Relaxed crystal structures

Pr2CuO4 (I4/mmm), relaxed in r2SCAN+U:
{"group": "I4/mmm", "cell": {"a": 3.984, "c": 12.405}, "sites": [["Pr", "4e", 0, 0, 0.3514], ["Cu", "2a", 0, 0, 0], ["O", "4c", 0, 0.5, 0], ["O", "4d", 0, 0.5, 0.25]]}
